Relaxed crystal structures

LuNiSi3 (Cmmm), relaxed in r2SCAN:
{"group": "Cmmm", "cell": {"a": 3.884, "b": 20.735, "c": 3.88}, "sites": [["Lu", "4j", 0, 0.3307, 0.5], ["Ni", "4i", 0, 0.1112, 0], ["Si", "4i", 0, 0.218, 0], ["Si", "4i", 0, 0.4433, 0], ["Si", "4j", 0, 0.0566, 0.5]]}

ScNiSi3 (Cmmm), relaxed in r2SCAN:
{"group": "Cmmm", "cell": {"a": 3.84, "b": 20.582, "c": 3.816}, "sites": [["Sc", "4j", 0, 0.3303, 0.5], ["Ni", "4i", 0, 0.1123, 0], ["Si", "4i", 0, 0.2183, 0], ["Si", "4i", 0, 0.4427, 0], ["Si", "4j", 0, 0.057, 0.5]]}

ReOsSi3 (P-4c2), relaxed in r2SCAN:
{"group": "P-4c2", "cell": {"a": 5.641, "c": 9.006}, "sites": [["Re", "2b", 0.5, 0.5, 0.25], ["Re", "2c", 0, 0, 0], ["Os", "4i", 0, 0.5, 0.1275], ["Si", "4e", 0.1658, 0.1658, 0.25], ["Si", "8j", 0.2043, 0.3521, 0.9096]]}

ReIrSi3 (P-4c2), relaxed in r2SCAN:
{"group": "P-4c2", "cell": {"a": 5.63, "c": 9.082}, "sites": [["Re", "2b", 0.5, 0.5, 0.25], ["Re", "2c", 0, 0, 0], ["Ir", "4i", 0, 0.5, 0.1198], ["Si", "4e", 0.1668, 0.1668, 0.25], ["Si", "8j", 0.2181, 0.3499, 0.9146]]}

IrPtSi3 (P-3m1), relaxed in r2SCAN:
{"group": "P-3m1", "cell": {"a": 3.844, "c": 12.144}, "sites": [["Ir", "2d", "1/3", "2/3", 0.1387], ["Pt", "2d", "1/3", "2/3", 0.3614], ["Si", "2d", "1/3", "2/3", 0.9404], ["Si", "2d", "1/3", "2/3", 0.5622], ["Si", "2c", 0, 0, 0.2418]]}

IrPtSi3 (Pnma), relaxed in r2SCAN:
{"group": "Pnma", "cell": {"a": 16.455, "b": 3.045, "c": 6.151}, "sites": [["Ir", "4c", 0.9936, 0.25, 0.3007], ["Pt", "4c", 0.1692, 0.25, 0.2026], ["Si", "4c", 0.1131, 0.25, 0.5848], ["Si", "4c", 0.0651, 0.75, 0.0495], ["Si", "4c", 0.2252, 0.25, 0.8297]]}

PdPtSi3 (P63mc), relaxed in r2SCAN:
{"group": "P6_3mc", "cell": {"a": 3.89, "c": 12.127}, "sites": [["Pt", "2b", "1/3", "2/3", 0.138], ["Pd", "2b", "1/3", "2/3", 0.3601], ["Si", "2b", "1/3", "2/3", 0.9376], ["Si", "2b", "1/3", "2/3", 0.5597], ["Si", "2a", 0, 0, 0.2376]]}

Pt2Si3 (P63/mmc), relaxed in r2SCAN:
{"group": "P6_3/mmc", "cell": {"a": 3.91, "c": 12.011}, "sites": [["Pt", "4f", "1/3", "2/3", 0.1369], ["Si", "2b", 0, 0, 0.25], ["Si", "4f", "1/3", "2/3", 0.5648]]}

NiSi3P (P-3m1), relaxed in r2SCAN:
{"group": "P-3m1", "cell": {"a": 3.716, "c": 14.168}, "sites": [["Ni", "2d", "1/3", "2/3", 0.1031], ["Si", "2d", "1/3", "2/3", 0.9392], ["Si", "2c", 0, 0, 0.1607], ["Si", "2c", 0, 0, 0.3261], ["P", "2d", "1/3", "2/3", 0.6094]]}

NiSi3As (P-3m1), relaxed in r2SCAN:
{"group": "P-3m1", "cell": {"a": 3.776, "c": 14.524}, "sites": [["Ni", "2d", "1/3", "2/3", 0.0984], ["Si", "2d", "1/3", "2/3", 0.939], ["Si", "2c", 0, 0, 0.1536], ["Si", "2c", 0, 0, 0.3144], ["As", "2d", "1/3", "2/3", 0.6145]]}

NiSi3As (P-3m1), relaxed in r2SCAN:
{"group": "P-3m1", "cell": {"a": 3.743, "c": 28.899}, "sites": [["Ni", "2d", "1/3", "2/3", 0.0533], ["Ni", "2c", 0, 0, 0.1593], ["Si", "2d", "1/3", "2/3", 0.9728], ["Si", "2c", 0, 0, 0.0816], ["Si", "2d", "1/3", "2/3", 0.1374], ["Si", "2d", "1/3", "2/3", 0.8108], ["Si", "2d", "1/3", "2/3", 0.7298], ["Si", "2c", 0, 0, 0.4597], ["As", "2d", "1/3", "2/3", 0.3061], ["As", "2d", "1/3", "2/3", 0.5764]]}

NiSi3As (P-3m1), relaxed in r2SCAN:
{"group": "P-3m1", "cell": {"a": 3.75, "c": 57.425}, "sites": [["Ni", "2d", "1/3", "2/3", 0.0275], ["Ni", "2c", 0, 0, 0.0822], ["Ni", "2d", "1/3", "2/3", 0.8637], ["Ni", "2d", "1/3", "2/3", 0.1895], ["Si", "2d", "1/3", "2/3", 0.9867], ["Si", "2c", 0, 0, 0.0415], ["Si", "2d", "1/3", "2/3", 0.0681], ["Si", "2d", "1/3", "2/3", 0.9039], ["Si", "2c", 0, 0, 0.1231], ["Si", "2d", "1/3", "2/3", 0.1505], ["Si", "2d", "1/3", "2/3", 0.8214], ["Si", "2c", 0, 0, 0.2045], ["Si", "2c", 0, 0, 0.2453], ["Si", "2d", "1/3", "2/3", 0.3411], ["Si", "2d", "1/3", "2/3", 0.3817], ["Si", "2c", 0, 0, 0.4797], ["As", "2d", "1/3", "2/3", 0.7366], ["As", "2c", 0, 0, 0.323], ["As", "2d", "1/3", "2/3", 0.6002], ["As", "2d", "1/3", "2/3", 0.4616]]}

NiSi3As (P3m1), relaxed in r2SCAN:
{"group": "P3m1", "cell": {"a": 3.741, "c": 28.99}, "sites": [["Ni", "1b", "1/3", "2/3", 0.0533], ["Ni", "1c", "2/3", "1/3", 0.9469], ["Ni", "1a", 0, 0, 0.1589], ["Ni", "1a", 0, 0, 0.8412], ["Si", "1b", "1/3", "2/3", 0.973], ["Si", "1c", "2/3", "1/3", 0.0272], ["Si", "1a", 0, 0, 0.0815], ["Si", "1a", 0, 0, 0.9187], ["Si", "1b", "1/3", "2/3", 0.1371], ["Si", "1c", "2/3", "1/3", 0.8631], ["Si", "1b", "1/3", "2/3", 0.8115], ["Si", "1c", "2/3", "1/3", 0.1887], ["Si", "1b", "1/3", "2/3", 0.7307], ["Si", "1c", "2/3", "1/3", 0.2695], ["Si", "1b", "1/3", "2/3", 0.4612], ["Si", "1b", "1/3", "2/3", 0.5425], ["As", "1b", "1/3", "2/3", 0.3053], ["As", "1c", "2/3", "1/3", 0.6949], ["As", "1a", 0, 0, 0.4247], ["As", "1a", 0, 0, 0.5789]]}
